Relaxed point defects in Th6Zr21C26 (Fm-3m)

Each is one defect in a periodic cell, named by the atoms that it adds and removes. Nearby atoms may have rearranged, and its site needn't be the most stable one. Unless it was free, the lattice is the bulk crystal's, which may come from another functional.

One interstitial H atom (C26HTh6Zr21), relaxed in PBEsol with the lattice free:
54
Lattice="7.2085 0 -7.2085 -7.2085 -7.2085 0 0 7.2085 -7.2085" pbc="T T T"
Th 0.002 -0.004 -11.952
C 4.804 2.403 -12.014
Zr 2.459 2.453 -11.964
Zr 4.754 4.748 -11.964
C 2.409 4.798 -12.014
C 0.002 2.494 -11.923
C 4.713 7.205 -11.923
Zr 4.754 2.453 -9.668
C 0.002 4.707 -9.709
Zr 2.459 4.748 -9.668
C 2.5 7.205 -9.709
Zr 0.002 -2.394 -9.602
Zr -2.388 -0.004 -9.602
C 0.002 -0.004 -9.561
Zr 2.392 -0.004 -9.602
Zr 0.002 2.386 -9.602
C 2.409 2.403 -9.618
C 4.804 4.798 -9.618
Th 0.002 -4.744 -7.212
Zr -2.388 -2.394 -7.212
C 0.002 -2.353 -7.212
Zr 2.392 -2.394 -7.212
Th -4.738 -0.004 -7.212
C -2.347 -0.004 -7.212
Zr 0.002 -0.004 -7.212
C 2.352 -0.004 -7.212
Th 4.743 -0.004 -7.212
C 0.002 2.346 -7.212
Zr -2.388 2.386 -7.212
Zr 2.392 2.386 -7.212
C -4.708 2.494 -7.212
C 4.713 2.494 -7.212
C -2.495 4.707 -7.212
Th 0.002 4.737 -7.212
C 2.5 4.707 -7.212
H 0.002 7.205 -7.212
C 0.002 -0.004 -4.862
C -4.799 -4.806 -4.805
Zr -2.454 -4.756 -4.755
Zr -4.749 -2.46 -4.755
C -2.404 -2.41 -4.805
Zr 0.002 -2.394 -4.822
Zr -2.388 -0.004 -4.822
Zr 2.392 -0.004 -4.822
Zr 0.002 2.386 -4.822
C -4.708 -0.004 -4.714
C 0.002 4.707 -4.714
Zr -4.749 -4.756 -2.46
Zr -2.454 -2.46 -2.46
C -2.495 -0.004 -2.501
Th 0.002 -0.004 -2.471
C 0.002 2.494 -2.501
C -2.404 -4.806 -2.41
C -4.799 -2.41 -2.41
